Relaxed structures: Pnma Ir3Si4(100) on P6/mmm NbAu2(10-10)

4 cells of Ir3Si4(100) on 7 of NbAu2(10-10), with [02-1] along [1-21-9]; the film is strained by +3.6% and +0.5% in the plane and −0.9% along its normal. The learned potential PET-MAD placed the film on the substrate, for up to three pairs of terminations. DFT then relaxed up to 6 Å on each side of the interface, with the rest of the substrate held and the rest of the film rigid, and the same atoms of each slab alone.

The interface (42 Au, 48 Ir, 21 Nb and 64 Si atoms), relaxed in r2SCAN+rVV10:
175
Lattice="-8.2005 4.6504 0 -2.7335 -9.3007 0 0 0 43.2" pbc="T T F"
Au -9.557 -4.65 6.896
Au -6.823 -4.65 6.896
Au -4.09 -4.65 6.896
Au -9.557 0.001 6.896
Au -6.823 0.001 6.896
Au -4.09 0.001 6.896
Au -1.356 0.001 6.896
Au -6.829 -6.976 8.258
Au -4.096 -6.976 8.258
Au -9.562 -2.325 8.258
Au -6.829 -2.325 8.258
Au -4.096 -2.325 8.258
Au -1.362 -2.325 8.258
Au -6.829 2.325 8.258
Nb -10.929 -4.646 9.542
Nb -8.196 -4.646 9.542
Nb -5.462 -4.646 9.542
Nb -2.729 -4.646 9.542
Nb -8.196 0.005 9.542
Nb -5.462 0.005 9.542
Nb -2.729 0.005 9.542
Au -4.101 -6.975 10.933
Au -9.568 -2.324 10.933
Au -6.835 -2.324 10.933
Au -4.101 -2.324 10.933
Au -1.368 -2.324 10.933
Au -6.835 2.326 10.933
Au -4.101 2.326 10.933
Au -9.567 -4.65 12.222
Au -6.834 -4.65 12.222
Au -4.1 -4.65 12.222
Au -1.367 -4.65 12.222
Au -6.834 0 12.222
Au -4.1 0 12.222
Au -1.367 0 12.222
Nb -5.454 -6.984 13.63
Nb -2.715 -6.989 13.614
Nb -8.162 -2.352 13.61
Nb -5.427 -2.325 13.625
Nb -2.732 -2.332 13.591
Nb -8.166 2.318 13.61
Nb -5.434 2.321 13.614
Au -9.465 -4.717 14.889
Au -6.765 -4.652 14.931
Au -4.053 -4.687 14.909
Au -9.557 -0.043 14.869
Au -6.812 0.014 14.887
Au -4.051 0.008 14.919
Au -1.295 -0.003 14.88
Au -9.508 -2.366 16.24
Au -1.305 -2.377 16.217
Au -4.047 -2.344 16.309
Au -6.799 -6.966 16.392
Au -4.052 -7.006 16.369
Au -6.743 -2.294 16.368
Au -6.807 2.303 16.43
Nb -10.731 -4.702 17.409
Nb -8.248 -0.137 17.439
Nb -5.355 -4.674 17.529
Nb -2.5 0.03 17.52
Nb -5.487 0.065 17.463
Nb -7.999 -4.421 17.716
Nb -2.738 -4.842 17.758
Si -2.415 -2.44 18.404
Si -9.744 -2.64 18.726
Si -5.485 2.519 18.667
Si -4.575 -6.718 19.058
Si -4.052 -0.886 19.339
Si -6.206 -3.575 19.617
Si -0.779 -1.007 19.598
Si -7.337 -0.01 19.686
Ir -9.498 -4.938 20.144
Ir -6.605 -5.844 20.239
Ir -1.11 -3.382 20.182
Ir -3.954 -3.059 20.194
Ir -7.985 -2.241 20.248
Ir -2.588 -5.906 20.296
Ir -2.422 0.628 20.26
Ir -5.32 0.86 20.366
Si -3.033 -8.206 21.239
Si -5.772 -1.499 21.248
Si -7.26 2.174 21.173
Si -4.562 -5.076 21.315
Si -7.9 -4.313 21.895
Si -2.42 -2.019 21.912
Si -9.181 -0.758 22.016
Si -3.751 1.567 22.09
Ir -6.06 -5.521 23.05
Ir -4.524 -2.875 23.032
Ir -7.369 -2.094 23.005
Ir -1.904 0.247 23.001
Ir -8.745 1.451 22.997
Ir -7.263 4.117 23.015
Ir -3.152 -6.365 23.092
Ir -5.871 0.601 23.099
Si -2.64 -4.131 23.592
Si -9.467 -2.978 23.593
Si -3.987 -0.662 23.586
Si -5.427 2.836 23.609
Si -4.876 -7.121 24.589
Si -6.243 -3.634 24.589
Si -0.776 -1.308 24.589
Si -7.609 -0.146 24.589
Si -2.403 -6.07 25.381
Si -9.237 -4.907 25.381
Si -3.77 -2.582 25.381
Si -5.137 0.906 25.381
Ir -7.063 -6.05 25.709
Ir -1.596 -3.724 25.709
Ir -8.43 -2.562 25.709
Ir -2.963 -0.236 25.709
Ir -4.203 -6.805 26.893
Ir -5.57 -3.317 26.893
Ir -6.937 0.171 26.893
Ir -8.304 3.659 26.893
Si -3.4 -4.46 27.222
Si -10.234 -3.297 27.222
Si -4.767 -0.972 27.222
Si -6.134 2.516 27.222
Si -6.399 -5.718 28.01
Si -7.765 -2.23 28.01
Si -2.298 0.095 28.01
Si -9.132 1.258 28.01
Si -3.163 -6.357 29.001
Si -4.529 -2.87 29.001
Si -5.896 0.618 29.001
Si -7.263 4.106 29.001
Ir -2.655 -4.124 29.546
Ir -9.489 -2.961 29.546
Ir -4.022 -0.636 29.546
Ir -5.389 2.851 29.546
Ir -5.256 -7.314 29.596
Ir -6.622 -3.826 29.596
Ir -1.155 -1.501 29.596
Ir -7.989 -0.339 29.596
Si -3.394 -8.543 30.609
Si -4.761 -5.056 30.609
Si -6.128 -1.568 30.609
Si -7.494 1.92 30.609
Si -8.176 -4.479 31.341
Si -2.709 -2.153 31.341
Si -9.543 -0.991 31.341
Si -4.076 1.334 31.341
Ir -3.209 -4.404 32.348
Ir -10.043 -3.241 32.348
Ir -4.576 -0.916 32.348
Ir -5.943 2.571 32.348
Ir -4.682 -7.045 32.386
Ir -6.048 -3.557 32.386
Ir -0.581 -1.232 32.386
Ir -7.415 -0.07 32.386
Si -6.568 -5.787 32.938
Si -1.101 -3.462 32.938
Si -7.935 -2.299 32.938
Si -2.468 0.026 32.938
Si -2.922 -6.277 33.926
Si -9.756 -5.115 33.926
Si -4.289 -2.79 33.926
Si -5.655 0.698 33.926
Si -5.451 -7.338 34.713
Si -6.818 -3.851 34.713
Si -1.351 -1.525 34.713
Si -8.184 -0.363 34.713
Ir -7.5 -6.118 35.044
Ir -2.033 -3.793 35.044
Ir -8.866 -2.63 35.044
Ir -3.399 -0.305 35.044
Ir -3.68 -6.636 36.079
Ir -5.047 -3.149 36.079
Ir -6.414 0.339 36.079
Ir -7.781 3.827 36.079
Si -5.636 -5.391 36.409
Si -7.003 -1.903 36.409
Si -1.536 0.422 36.409
Si -8.37 1.584 36.409

The strained slab of Pnma Ir3Si4(100) alone (48 Ir and 64 Si atoms), relaxed in r2SCAN+rVV10:
112
Lattice="-8.2005 4.6504 0 -2.7335 -9.3007 0 0 0 30.72" pbc="T T F"
Si -2.705 -4.301 6.606
Si -9.538 -3.138 6.606
Si -4.072 -0.813 6.606
Si -5.438 2.675 6.606
Si -4.599 -7.149 7.371
Si -5.965 -3.662 7.37
Si -0.498 -1.336 7.371
Si -7.332 -0.174 7.371
Ir -2.481 -6.219 7.966
Ir -6.434 -5.874 8.01
Ir -9.315 -5.056 7.966
Ir -3.848 -2.731 7.966
Ir -7.8 -2.386 8.01
Ir -2.334 -0.061 8.01
Ir -5.215 0.757 7.966
Ir -9.167 1.102 8.01
Si -2.983 -8.455 9.004
Si -4.35 -4.968 9.004
Si -5.716 -1.48 9.004
Si -7.083 2.008 9.004
Si -7.715 -4.355 9.718
Si -2.248 -2.03 9.718
Si -9.082 -0.868 9.718
Si -3.615 1.458 9.718
Ir -3.001 -6.425 10.794
Ir -5.862 -5.596 10.775
Ir -9.835 -5.262 10.794
Ir -4.368 -2.937 10.794
Ir -7.229 -2.108 10.775
Ir -1.762 0.217 10.775
Ir -5.735 0.551 10.794
Ir -8.596 1.379 10.775
Si -2.494 -4.202 11.331
Si -9.328 -3.04 11.331
Si -3.861 -0.715 11.331
Si -5.228 2.773 11.331
Si -4.731 -7.188 12.328
Si -6.098 -3.7 12.328
Si -0.631 -1.375 12.328
Si -7.464 -0.212 12.328
Si -2.258 -6.137 13.12
Si -9.092 -4.974 13.12
Si -3.625 -2.649 13.12
Si -4.992 0.839 13.12
Ir -6.918 -6.116 13.448
Ir -1.451 -3.791 13.448
Ir -8.285 -2.628 13.448
Ir -2.818 -0.303 13.448
Ir -4.058 -6.871 14.632
Ir -5.425 -3.383 14.632
Ir -6.792 0.104 14.632
Ir -8.159 3.592 14.632
Si -3.255 -4.526 14.961
Si -10.089 -3.364 14.961
Si -4.622 -1.039 14.961
Si -5.989 2.449 14.961
Si -6.253 -5.784 15.749
Si -7.62 -2.296 15.749
Si -2.153 0.029 15.749
Si -8.987 1.191 15.749
Si -3.018 -6.424 16.74
Si -9.851 -5.261 16.74
Si -4.384 -2.936 16.74
Si -5.751 0.552 16.74
Ir -5.111 -7.381 17.335
Ir -2.51 -4.191 17.285
Ir -6.477 -3.893 17.335
Ir -9.344 -3.028 17.285
Ir -1.01 -1.568 17.335
Ir -3.877 -0.703 17.285
Ir -7.844 -0.405 17.335
Ir -5.244 2.785 17.285
Si -3.249 -8.61 18.348
Si -4.616 -5.122 18.348
Si -5.983 -1.634 18.348
Si -7.349 1.853 18.348
Si -8.031 -4.545 19.08
Si -2.564 -2.22 19.08
Si -9.398 -1.057 19.08
Si -3.931 1.268 19.08
Ir -4.537 -7.112 20.125
Ir -3.064 -4.471 20.087
Ir -5.903 -3.624 20.125
Ir -9.898 -3.308 20.087
Ir -0.436 -1.299 20.125
Ir -4.431 -0.983 20.087
Ir -7.27 -0.136 20.125
Ir -5.798 2.505 20.087
Si -6.423 -5.853 20.677
Si -7.79 -2.366 20.677
Si -2.323 -0.041 20.677
Si -9.157 1.122 20.677
Si -2.777 -6.344 21.665
Si -9.611 -5.181 21.665
Si -4.144 -2.856 21.665
Si -5.51 0.631 21.665
Si -5.306 -7.405 22.451
Si -6.673 -3.917 22.451
Si -1.206 -1.592 22.451
Si -8.039 -0.429 22.451
Ir -7.355 -6.185 22.783
Ir -1.888 -3.86 22.783
Ir -8.721 -2.697 22.783
Ir -3.254 -0.372 22.783
Ir -3.535 -6.703 23.818
Ir -4.902 -3.215 23.818
Ir -6.269 0.273 23.818
Ir -7.636 3.76 23.818
Si -5.491 -5.458 24.148
Si -6.858 -1.97 24.148
Si -1.391 0.355 24.148
Si -8.224 1.518 24.148

The interface (42 Au, 48 Ir, 21 Nb and 64 Si atoms), relaxed in r2SCAN+rVV10:
175
Lattice="-8.2005 4.6504 0 -2.7335 -9.3007 0 0 0 43.2" pbc="T T F"
Au -9.557 -4.65 6.849
Au -6.823 -4.65 6.849
Au -4.09 -4.65 6.849
Au -9.557 0.001 6.849
Au -6.823 0.001 6.849
Au -4.09 0.001 6.849
Au -1.356 0.001 6.849
Au -6.829 -6.976 8.212
Au -4.096 -6.976 8.212
Au -9.562 -2.325 8.212
Au -6.829 -2.325 8.212
Au -4.096 -2.325 8.212
Au -1.362 -2.325 8.212
Au -6.829 2.325 8.212
Nb -10.929 -4.646 9.496
Nb -8.196 -4.646 9.496
Nb -5.462 -4.646 9.496
Nb -2.729 -4.646 9.496
Nb -8.196 0.005 9.496
Nb -5.462 0.005 9.496
Nb -2.729 0.005 9.496
Au -4.101 -6.975 10.887
Au -9.568 -2.324 10.887
Au -6.835 -2.324 10.887
Au -4.101 -2.324 10.887
Au -1.368 -2.324 10.887
Au -6.835 2.326 10.887
Au -4.101 2.326 10.887
Au -9.567 -4.65 12.176
Au -6.834 -4.65 12.176
Au -4.1 -4.65 12.176
Au -1.367 -4.65 12.176
Au -6.834 0 12.176
Au -4.1 0 12.176
Au -1.367 0 12.176
Nb -8.17 -2.32 13.544
Nb -8.216 2.331 13.548
Nb -5.467 2.315 13.523
Nb -5.466 -6.984 13.553
Nb -2.744 -6.969 13.599
Nb -5.471 -2.323 13.577
Nb -2.735 -2.323 13.583
Au -6.87 -4.721 14.827
Au -4.085 -4.704 14.822
Au -9.548 -4.503 14.848
Au -9.542 -0.074 14.891
Au -6.82 -0.043 14.864
Au -4.109 0.039 14.885
Au -1.366 0.044 14.854
Au -6.762 2.349 16.05
Au -4.17 -2.32 16.243
Au -1.384 -2.335 16.21
Au -6.931 -2.328 16.286
Au -4.075 -7.014 16.47
Au -4.061 2.273 16.466
Au -9.582 -2.272 16.608
Nb -5.525 -4.646 17.186
Nb -10.775 -4.737 17.336
Nb -2.746 -4.5 17.438
Nb -2.697 -0.209 17.43
Nb -8.163 -4.644 17.626
Nb -8.28 0.17 17.585
Nb -5.468 0.213 17.924
Si -5.391 -2.256 18.549
Si -6.956 2.304 18.472
Ir -1.129 -2.247 19.066
Ir -7.72 -1.71 19.146
Ir -5.528 -7.613 19.242
Si -4.401 -5.529 19.178
Si -1.046 0.115 19.425
Ir -6.31 -4.208 19.729
Ir -2.397 -4.789 20.208
Ir -9.745 -3.783 20.155
Ir -3.822 -1.101 20.154
Ir -5.44 2.191 20.306
Si -6.205 -0.272 20.449
Si -4.299 -3.392 20.552
Si -3.428 -7.088 20.682
Si -7.619 3.206 20.661
Si -1.733 -2.461 21.341
Si -8.59 -1.346 21.289
Si -7.6 -4.908 21.466
Si -3.234 1.132 21.457
Si -4.969 -1.654 22.235
Si -3.604 -5.202 22.33
Si -6.43 1.669 22.349
Si -10.54 -4.099 22.376
Ir -5.521 -3.915 22.647
Ir -4.189 -7.418 22.927
Ir -1.529 -4.337 22.949
Ir -8.428 -3.166 22.924
Ir -2.899 -0.815 22.922
Ir -6.905 -0.551 22.852
Ir -8.292 2.954 22.945
Ir -7.069 -6.658 22.986
Si -3.421 -3.063 23.929
Si -2.06 -6.553 23.969
Si -8.919 -5.41 23.98
Si -4.793 0.384 23.965
Si -5.484 -5.988 24.677
Si -6.851 -2.5 24.677
Si -1.384 -0.175 24.677
Si -8.217 0.988 24.677
Ir -3.619 -7.206 25.695
Ir -2.116 -4.6 25.739
Ir -4.985 -3.719 25.695
Ir -8.95 -3.438 25.739
Ir -3.483 -1.112 25.739
Ir -6.352 -0.231 25.695
Ir -4.85 2.375 25.739
Ir -7.719 3.257 25.695
Si -7.078 -4.693 26.287
Si -1.611 -2.368 26.287
Si -8.445 -1.205 26.287
Si -2.978 1.12 26.287
Si -3.846 -5.321 27.274
Si -10.68 -4.158 27.274
Si -5.213 -1.833 27.274
Si -6.58 1.655 27.274
Si -6.84 -6.595 28.066
Si -1.373 -4.269 28.066
Si -8.207 -3.107 28.066
Si -2.74 -0.782 28.066
Ir -4.667 -7.737 28.394
Ir -6.034 -4.249 28.394
Ir -0.567 -1.924 28.394
Ir -7.4 -0.761 28.394
Ir -3.174 -5.004 29.578
Ir -10.008 -3.841 29.578
Ir -4.541 -1.516 29.578
Ir -5.907 1.972 29.578
Si -7.838 -4.984 29.907
Si -2.371 -2.659 29.907
Si -9.204 -1.497 29.907
Si -3.737 0.829 29.907
Si -4.002 -7.405 30.695
Si -5.369 -3.917 30.695
Si -6.736 -0.429 30.695
Si -8.102 3.058 30.695
Si -2.132 -4.584 31.695
Si -8.965 -3.421 31.695
Si -3.498 -1.096 31.695
Si -4.865 2.392 31.695
Ir -2.88 -9 32.237
Ir -4.247 -5.512 32.237
Ir -7.094 -4.684 32.238
Ir -1.627 -2.359 32.238
Ir -5.613 -2.025 32.237
Ir -8.461 -1.197 32.238
Ir -2.994 1.128 32.238
Ir -6.98 1.463 32.237
Si -2.378 -6.752 33.304
Si -9.211 -5.589 33.304
Si -3.744 -3.264 33.304
Si -5.111 0.224 33.304
Si -5.749 -6.143 34.039
Si -7.116 -2.655 34.039
Si -1.649 -0.33 34.039
Si -8.483 0.833 34.039
Ir -3.635 -5.236 34.995
Ir -10.468 -4.073 34.995
Ir -5.001 -1.748 34.995
Ir -6.368 1.74 34.995
Ir -7.603 -4.887 35.066
Ir -2.136 -2.562 35.066
Ir -8.97 -1.399 35.066
Ir -3.503 0.926 35.066
Si -4.115 -7.451 35.625
Si -5.481 -3.964 35.625
Si -6.848 -0.476 35.625
Si -8.215 3.012 35.625
Si -1.954 -4.497 36.456
Si -8.788 -3.335 36.456
Si -3.321 -1.009 36.456
Si -4.688 2.478 36.456

The strained slab of Pnma Ir3Si4(100) alone (48 Ir and 64 Si atoms), relaxed in r2SCAN+rVV10:
112
Lattice="-8.2005 4.6504 0 -2.7335 -9.3007 0 0 0 30.72" pbc="T T F"
Si -4.306 -5.542 6.447
Si -7.04 1.433 6.447
Si -6.256 -2.292 6.738
Si -0.789 0.034 6.738
Ir -5.229 -7.653 6.935
Ir -6.429 -4.648 6.926
Ir -0.962 -2.323 6.926
Ir -7.963 -0.677 6.935
Ir -9.698 -3.834 7.949
Ir -4.231 -1.509 7.949
Ir -2.605 -4.843 7.976
Ir -5.339 2.132 7.976
Si -3.406 -7.129 8.284
Si -4.766 -3.767 8.287
Si -6.139 -0.153 8.284
Si -7.499 3.209 8.287
Si -7.304 -4.77 9.063
Si -1.837 -2.445 9.063
Si -8.645 -1.267 9.074
Si -3.178 1.058 9.074
Si -3.622 -5.25 10.052
Si -10.49 -4.103 10.065
Si -5.022 -1.778 10.065
Si -6.355 1.726 10.052
Ir -4.153 -7.476 10.623
Ir -5.522 -4.009 10.618
Ir -8.373 -3.161 10.644
Ir -2.906 -0.836 10.644
Ir -6.887 -0.501 10.623
Ir -8.255 2.967 10.618
Ir -7.012 -6.643 10.692
Ir -1.545 -4.318 10.692
Si -2.045 -6.567 11.671
Si -8.889 -5.407 11.672
Si -3.422 -3.081 11.672
Si -4.779 0.408 11.671
Si -5.461 -5.981 12.412
Si -6.828 -2.493 12.412
Si -1.361 -0.168 12.412
Si -8.194 0.995 12.412
Ir -3.596 -7.199 13.429
Ir -4.962 -3.711 13.429
Ir -6.329 -0.223 13.429
Ir -7.696 3.264 13.429
Ir -2.093 -4.593 13.474
Ir -8.927 -3.43 13.474
Ir -3.46 -1.105 13.474
Ir -4.827 2.383 13.474
Si -7.055 -4.686 14.022
Si -1.588 -2.36 14.022
Si -8.422 -1.198 14.022
Si -2.955 1.127 14.022
Si -3.823 -5.314 15.009
Si -10.657 -4.151 15.009
Si -5.19 -1.826 15.009
Si -6.557 1.662 15.009
Si -6.817 -6.587 15.8
Si -1.351 -4.262 15.8
Si -8.184 -3.1 15.8
Si -2.717 -0.774 15.8
Ir -4.644 -7.729 16.128
Ir -6.011 -4.242 16.128
Ir -7.377 -0.754 16.128
Ir -8.744 2.734 16.128
Ir -3.151 -4.997 17.312
Ir -9.985 -3.834 17.312
Ir -4.518 -1.509 17.312
Ir -5.884 1.979 17.312
Si -7.815 -4.977 17.641
Si -2.348 -2.652 17.641
Si -9.181 -1.489 17.641
Si -3.714 0.836 17.641
Si -3.979 -7.397 18.43
Si -5.346 -3.91 18.43
Si -6.713 -0.422 18.43
Si -8.079 3.066 18.43
Si -2.109 -4.576 19.43
Si -8.942 -3.414 19.43
Si -3.475 -1.088 19.43
Si -4.842 2.399 19.43
Ir -2.857 -8.993 19.972
Ir -4.224 -5.505 19.972
Ir -7.071 -4.677 19.973
Ir -1.604 -2.352 19.973
Ir -5.59 -2.017 19.972
Ir -8.438 -1.189 19.973
Ir -2.971 1.136 19.973
Ir -6.957 1.47 19.972
Si -2.355 -6.744 21.038
Si -9.188 -5.582 21.038
Si -3.721 -3.257 21.038
Si -5.088 0.231 21.038
Si -5.726 -6.135 21.773
Si -7.093 -2.647 21.773
Si -1.626 -0.322 21.773
Si -8.46 0.84 21.773
Ir -3.612 -5.228 22.73
Ir -10.445 -4.066 22.73
Ir -4.978 -1.741 22.73
Ir -6.345 1.747 22.73
Ir -7.58 -4.88 22.8
Ir -2.113 -2.555 22.8
Ir -8.947 -1.392 22.8
Ir -3.48 0.933 22.8
Si -4.092 -7.444 23.36
Si -5.458 -3.956 23.36
Si -6.825 -0.469 23.36
Si -8.192 3.019 23.36
Si -1.931 -4.49 24.19
Si -8.765 -3.327 24.19
Si -3.298 -1.002 24.19
Si -4.664 2.486 24.19

The interface (42 Au, 48 Ir, 21 Nb and 64 Si atoms), relaxed in r2SCAN+rVV10:
175
Lattice="-8.2005 4.6504 0 -2.7335 -9.3007 0 0 0 43.2" pbc="T T F"
Au -9.557 -4.65 6.766
Au -6.823 -4.65 6.766
Au -4.09 -4.65 6.766
Au -9.557 0.001 6.766
Au -6.823 0.001 6.766
Au -4.09 0.001 6.766
Au -1.356 0.001 6.766
Au -6.829 -6.976 8.128
Au -4.096 -6.976 8.128
Au -9.562 -2.325 8.128
Au -6.829 -2.325 8.128
Au -4.096 -2.325 8.128
Au -1.362 -2.325 8.128
Au -6.829 2.325 8.128
Nb -10.929 -4.646 9.412
Nb -8.196 -4.646 9.412
Nb -5.462 -4.646 9.412
Nb -2.729 -4.646 9.412
Nb -8.196 0.005 9.412
Nb -5.462 0.005 9.412
Nb -2.729 0.005 9.412
Au -4.101 -6.975 10.803
Au -9.568 -2.324 10.803
Au -6.835 -2.324 10.803
Au -4.101 -2.324 10.803
Au -1.368 -2.324 10.803
Au -6.835 2.326 10.803
Au -4.101 2.326 10.803
Au -9.567 -4.65 12.092
Au -6.834 -4.65 12.092
Au -4.1 -4.65 12.092
Au -1.367 -4.65 12.092
Au -6.834 0 12.092
Au -4.1 0 12.092
Au -1.367 0 12.092
Nb -2.715 -6.994 13.443
Nb -5.488 -6.983 13.477
Nb -8.195 -2.335 13.511
Nb -5.477 -2.31 13.488
Nb -2.732 -2.318 13.477
Nb -8.204 2.332 13.489
Nb -5.44 2.345 13.514
Au -4.066 -4.593 14.715
Au -6.85 0.08 14.747
Au -9.577 -4.693 14.82
Au -1.382 -4.703 14.758
Au -6.845 -4.622 14.779
Au -1.371 -0.064 14.755
Au -4.111 -0.003 14.782
Au -4.067 -7.021 15.98
Au -1.416 -2.324 16.176
Au -9.517 -2.397 16.295
Au -6.802 -2.284 16.277
Au -4.122 -2.338 16.303
Au -4.143 2.342 16.269
Au -6.863 2.434 16.497
Nb -5.312 -4.808 17.147
Nb -8.279 0.097 17.195
Nb -5.578 0.066 17.276
Nb -2.693 -4.944 17.541
Nb -2.893 0.003 17.451
Nb -8.118 -4.467 17.606
Nb -0.069 -0.002 17.562
Si -4.208 -7.272 18.407
Si -1.798 -2.588 18.559
Si -7.236 -1.226 19.028
Si -6.016 -4.545 19.394
Ir -2.174 -7.044 19.681
Ir -6.315 3.367 19.718
Ir -6.134 -6.906 19.755
Ir -3.763 -3.604 19.841
Ir -5.042 -0.158 19.814
Ir -9.13 0.195 19.83
Ir -2.184 -0.736 19.894
Ir -7.78 -3.309 20.103
Si -6.982 1.187 20.146
Si -8.178 4.639 20.226
Si -4.043 -5.839 20.363
Si -5.586 -2.313 20.468
Si -1.955 -2.733 21.33
Si -7.447 -5.409 21.359
Si -8.792 -1.586 21.443
Si -3.359 0.671 21.433
Si -2.952 -7.379 22.109
Si -7.131 3.072 22.079
Si -4.431 -3.836 22.222
Si -5.79 -0.31 22.17
Ir -5.14 -6.224 22.496
Ir -0.992 -0.343 22.495
Ir -7.938 0.803 22.499
Ir -6.558 -2.597 22.607
Ir -8.037 -5.483 23.665
Ir -2.589 -3.088 23.673
Ir -9.416 -1.936 23.694
Ir -3.939 0.428 23.705
Si -3.376 -5.451 24.008
Si -10.19 -4.302 24.013
Si -4.746 -1.923 24.035
Si -6.15 1.529 24.011
Si -5.842 -6.472 24.809
Si -7.208 -2.984 24.809
Si -1.741 -0.659 24.809
Si -8.575 0.504 24.809
Si -2.239 -6.996 25.796
Si -3.606 -3.509 25.796
Si -4.973 -0.021 25.796
Si -6.339 3.467 25.796
Ir -2.743 -9.23 26.343
Ir -4.11 -5.742 26.343
Ir -5.476 -2.255 26.343
Ir -6.843 1.233 26.343
Ir -6.98 -4.87 26.392
Ir -1.513 -2.545 26.392
Ir -8.347 -1.382 26.392
Ir -2.88 0.943 26.392
Si -2.01 -4.806 27.407
Si -8.844 -3.644 27.407
Si -3.377 -1.318 27.407
Si -4.744 2.169 27.407
Si -4.061 -7.71 28.139
Si -5.428 -4.222 28.139
Si -6.795 -0.734 28.139
Si -8.162 2.753 28.139
Ir -3.563 -5.441 29.156
Ir -7.527 -5.16 29.201
Ir -10.397 -4.278 29.156
Ir -2.061 -2.834 29.201
Ir -4.93 -1.953 29.156
Ir -8.894 -1.672 29.201
Ir -3.427 0.653 29.201
Ir -6.296 1.535 29.156
Si -5.656 -6.415 29.749
Si -7.023 -2.927 29.749
Si -1.556 -0.602 29.749
Si -8.389 0.561 29.749
Si -2.424 -7.043 30.736
Si -3.791 -3.555 30.736
Si -5.157 -0.067 30.736
Si -6.524 3.421 30.736
Si -6.785 -4.829 31.527
Si -1.318 -2.504 31.527
Si -8.152 -1.341 31.527
Si -2.685 0.984 31.527
Ir -4.611 -5.976 31.855
Ir -5.977 -2.488 31.855
Ir -0.51 -0.163 31.855
Ir -7.344 1 31.855
Ir -8.547 -5.543 33.025
Ir -3.08 -3.217 33.025
Ir -9.914 -2.055 33.025
Ir -4.447 0.27 33.025
Si -6.417 -6.722 33.392
Si -7.784 -3.235 33.392
Si -2.317 -0.909 33.392
Si -9.15 0.253 33.392
Si -3.945 -5.652 34.132
Si -10.779 -4.489 34.132
Si -5.312 -2.164 34.132
Si -6.679 1.324 34.132
Si -7.507 -5.173 35.252
Si -2.04 -2.848 35.252
Si -8.874 -1.686 35.252
Si -3.407 0.639 35.252
Ir -2.842 -7.246 35.632
Ir -4.209 -3.758 35.632
Ir -5.576 -0.271 35.632
Ir -6.942 3.217 35.632
Ir -5.654 -6.455 35.651
Ir -7.021 -2.967 35.651
Ir -1.554 -0.642 35.651
Ir -8.387 0.521 35.651
Si -2.44 -5.048 36.519
Si -9.273 -3.885 36.519
Si -3.806 -1.56 36.519
Si -5.173 1.928 36.519

The strained slab of Pnma Ir3Si4(100) alone (48 Ir and 64 Si atoms), relaxed in r2SCAN+rVV10:
112
Lattice="-8.2005 4.6504 0 -2.7335 -9.3007 0 0 0 32" pbc="T T F"
Si -1.764 -2.759 7.097
Si -4.495 -8.038 7.445
Si -7.216 -0.973 7.407
Si -5.9 -4.511 7.45
Ir -2.29 -7.303 8.329
Ir -6.268 -6.715 8.307
Ir -3.72 -3.618 8.27
Ir -7.665 -3.18 8.305
Ir -2.355 -0.889 8.3
Ir -5.155 0.047 8.32
Ir -9.116 0.103 8.289
Ir -6.272 3.418 8.391
Si -0.126 -0.263 8.54
Si -7.114 1.287 8.548
Si -4.07 -5.863 8.649
Si -5.499 -2.226 8.664
Si -7.325 -5.072 9.82
Si -1.958 -2.825 9.78
Si -8.802 -1.691 9.839
Si -3.346 0.711 9.83
Si -5.857 -0.338 10.548
Si -7.15 3.099 10.542
Si -3.082 -7.458 10.553
Si -4.437 -3.885 10.575
Ir -5.182 -6.217 10.906
Ir -6.563 -2.699 10.906
Ir -1.123 -0.441 10.9
Ir -7.976 0.792 10.893
Ir -8.075 -5.445 12.065
Ir -2.621 -3.131 12.056
Ir -9.456 -1.985 12.072
Ir -3.996 0.365 12.07
Si -3.412 -5.481 12.396
Si -10.262 -4.331 12.395
Si -4.786 -1.972 12.393
Si -6.166 1.514 12.393
Si -5.888 -6.504 13.188
Si -7.254 -3.016 13.188
Si -1.787 -0.691 13.188
Si -8.621 0.472 13.188
Si -2.285 -7.028 14.175
Si -3.652 -3.541 14.175
Si -5.019 -0.053 14.175
Si -6.385 3.435 14.175
Ir -2.789 -9.262 14.721
Ir -4.156 -5.774 14.721
Ir -5.522 -2.287 14.721
Ir -6.889 1.201 14.721
Ir -7.026 -4.902 14.771
Ir -1.559 -2.577 14.771
Ir -8.393 -1.414 14.771
Ir -2.926 0.911 14.771
Si -2.056 -4.838 15.786
Si -8.89 -3.676 15.786
Si -3.423 -1.35 15.786
Si -4.79 2.137 15.786
Si -4.107 -7.742 16.517
Si -5.474 -4.254 16.517
Si -6.841 -0.766 16.517
Si -8.208 2.721 16.517
Ir -3.609 -5.473 17.535
Ir -10.443 -4.31 17.535
Ir -4.976 -1.985 17.535
Ir -6.342 1.503 17.535
Ir -7.573 -5.192 17.579
Ir -2.107 -2.866 17.579
Ir -8.94 -1.704 17.579
Ir -3.473 0.621 17.579
Si -5.702 -6.447 18.127
Si -7.069 -2.959 18.127
Si -1.602 -0.634 18.127
Si -8.435 0.529 18.127
Si -2.47 -7.075 19.114
Si -3.837 -3.587 19.114
Si -5.203 -0.099 19.114
Si -6.57 3.388 19.114
Si -6.831 -4.861 19.906
Si -1.364 -2.536 19.906
Si -8.198 -1.373 19.906
Si -2.731 0.952 19.906
Ir -4.657 -6.008 20.233
Ir -6.023 -2.52 20.233
Ir -0.556 -0.195 20.233
Ir -7.39 0.968 20.233
Ir -8.593 -5.575 21.404
Ir -3.126 -3.249 21.404
Ir -9.96 -2.087 21.404
Ir -4.493 0.238 21.404
Si -6.463 -6.754 21.771
Si -7.83 -3.267 21.771
Si -2.363 -0.941 21.771
Si -9.196 0.221 21.771
Si -3.991 -5.684 22.51
Si -10.825 -4.521 22.51
Si -5.358 -2.196 22.51
Si -6.725 1.292 22.51
Si -7.553 -5.206 23.63
Si -2.086 -2.88 23.63
Si -8.92 -1.718 23.63
Si -3.453 0.607 23.63
Ir -2.888 -7.278 24.011
Ir -5.7 -6.487 24.029
Ir -4.255 -3.791 24.011
Ir -7.066 -2.999 24.029
Ir -1.6 -0.674 24.029
Ir -5.622 -0.303 24.011
Ir -8.433 0.489 24.029
Ir -6.988 3.185 24.011
Si -2.486 -5.08 24.897
Si -9.319 -3.917 24.897
Si -3.852 -1.592 24.897
Si -5.219 1.896 24.897
